Relaxed structures: Er3Si5 on InGaAs2(001)

The contact is strained to fit the semiconductor's face, in one or more orientations, and the learned potential PET-MAD chose the terminations. DFT then relaxed each cell, with the semiconductor's middle held.

A periodic cell with two interfaces (As54Er32Ga24In24Si42), relaxed in r2SCAN:
176
Lattice="8.3083 0 0 0 12.4624 0 -0.3655 -1.4112 39.4675" pbc="T T T"
As 2.077 0 0
As 6.231 0 0
As 2.077 4.154 0
As 6.231 4.154 0
As 2.077 8.308 0
As 6.231 8.308 0
In 2.077 2.077 1.597
In 6.231 2.077 1.597
In 2.077 6.231 1.597
In 6.231 6.231 1.597
In 2.077 10.385 1.597
In 6.231 10.385 1.597
As 0 2.077 3.195
As 4.154 2.077 3.195
As 0 6.231 3.195
As 4.154 6.231 3.195
As 0 10.385 3.195
As 4.154 10.385 3.195
Ga 0 0 4.557
Ga 4.154 0 4.557
Ga 0 4.154 4.557
Ga 4.154 4.154 4.557
Ga 0 8.308 4.557
Ga 4.154 8.308 4.557
As 2.085 -0.013 5.911
As 6.231 0 5.911
As 6.225 4.126 5.946
As 2.081 8.325 5.946
As 2.08 4.133 5.963
As 6.231 8.321 5.957
In 1.992 6.243 7.536
In 6.146 6.213 7.529
In 2.145 2.021 7.559
In 6.221 2.039 7.562
In 2.149 10.41 7.563
In 6.278 10.425 7.559
As 0.041 1.847 9.122
As 4.056 6.198 9.143
As 8.201 6.234 9.147
As 4.205 1.781 9.233
As 0.079 10.586 9.164
As 4.235 10.606 9.211
Ga 4.169 8.48 10.304
Ga 8.054 8.516 10.341
Ga -0.054 3.884 10.367
Ga 3.875 3.862 10.385
Ga 0.429 0.026 10.906
Ga 4.738 -0.094 11.125
As 5.954 3.829 11.938
As 6.048 8.287 11.937
As 1.848 8.471 11.877
As 1.848 4.032 12.015
Er 3.802 6.189 12.134
Er 8.103 6.157 12.147
As 2.58 0.212 12.374
As 6.963 -0.071 12.56
Er 7.851 2.741 13.845
Er 3.758 2.8 13.839
Si 5.917 5.418 13.817
Er 7.932 9.569 13.785
Si 1.755 7.138 13.917
Er 3.81 9.429 13.861
Si 1.817 11.351 14.319
Si 1.693 4.185 15.416
Si 5.878 8.1 15.535
Si 5.856 10.447 15.641
Si 5.834 1.738 15.68
Si 1.69 1.816 15.654
Si 5.852 4.035 15.678
Si 1.71 8.711 15.723
Er 3.759 6.217 15.823
Er 7.989 6.22 15.823
Er 7.937 -0.086 15.962
Er 3.781 -0.081 16.082
Er 3.756 3.071 17.544
Er 7.96 3.062 17.544
Si 1.709 5.102 17.63
Er 3.843 9.308 17.617
Er 7.889 9.313 17.599
Si 1.7 11.229 17.609
Si 5.873 5.113 17.713
Si 5.87 11.356 17.806
Si 1.712 7.428 17.869
Si 5.868 7.408 17.925
Si 1.698 1.115 17.993
Si 5.858 1.213 18.104
Er 3.776 6.056 19.532
Er 7.959 6.058 19.535
Er 3.758 -0.208 19.613
Er 7.968 -0.206 19.6
Si 1.708 3.643 19.552
Si 5.867 3.617 19.555
Si 5.868 9.819 19.64
Si 1.705 9.888 19.61
Si 1.711 1.195 21.137
Si 5.866 1.204 21.075
Si 1.714 7.469 21.095
Si 5.868 7.459 21.123
Si 1.711 5.15 21.397
Si 5.866 5.145 21.388
Si 1.709 11.342 21.494
Si 5.869 11.348 21.471
Er 3.788 3.111 21.585
Er 7.943 3.112 21.588
Er 3.784 9.346 21.649
Er 7.95 9.344 21.651
Er 3.79 -0.005 23.246
Er 7.942 -0.003 23.248
Er 3.792 6.231 23.206
Er 7.942 6.23 23.207
Si 1.712 1.968 23.434
Si 5.865 1.974 23.402
Si 1.711 8.136 23.454
Si 5.866 8.141 23.467
Si 1.713 4.294 23.584
Si 5.868 4.295 23.581
Si 1.712 10.463 23.689
Si 5.866 10.474 23.676
Si 1.713 0.323 25.219
Si 5.866 0.387 25.214
Er 3.797 3.157 25.264
Er 7.936 3.159 25.265
Er 3.787 9.128 25.395
Er 7.947 9.128 25.397
As 3.79 6.204 26.186
As 7.943 6.203 26.186
As 1.713 2.101 26.956
As 5.867 2.126 26.977
As 1.713 10.479 27.067
As 5.867 10.477 27.05
Er 3.793 -0.005 27.299
Er 7.94 -0.004 27.301
Si 1.712 6.402 27.565
Si 5.866 6.4 27.568
In 1.712 8.634 29.032
In 5.867 8.638 29.024
In 1.712 4.634 29.43
In 5.866 4.629 29.43
In 1.712 1.858 29.627
In 5.866 1.851 29.644
As 3.785 0.6 30.644
As 7.948 0.6 30.643
As 3.791 8.901 30.679
As 7.942 8.901 30.679
As 3.789 4.894 30.992
As 7.943 4.894 30.992
Ga 3.788 10.961 32.078
Ga 7.944 10.961 32.078
Ga 3.788 2.735 32.201
Ga 7.944 2.736 32.201
Ga 3.79 6.972 32.238
Ga 7.943 6.972 32.238
As 1.712 11.049 33.484
As 5.866 11.049 33.482
As 1.712 2.716 33.559
As 5.866 2.716 33.558
As 1.712 6.925 33.585
As 5.866 6.925 33.586
In 1.712 0.666 35.145
In 5.866 0.666 35.145
In 1.712 4.82 35.145
In 5.866 4.82 35.145
In 1.712 8.974 35.145
In 5.866 8.974 35.145
As 3.789 0.666 36.742
As 7.943 0.666 36.742
As 3.789 4.82 36.742
As 7.943 4.82 36.742
As 3.789 8.974 36.742
As 7.943 8.974 36.742
Ga 3.789 2.743 38.105
Ga 7.943 2.743 38.105
Ga 3.789 6.897 38.105
Ga 7.943 6.897 38.105
Ga 3.789 11.051 38.105
Ga 7.943 11.051 38.105
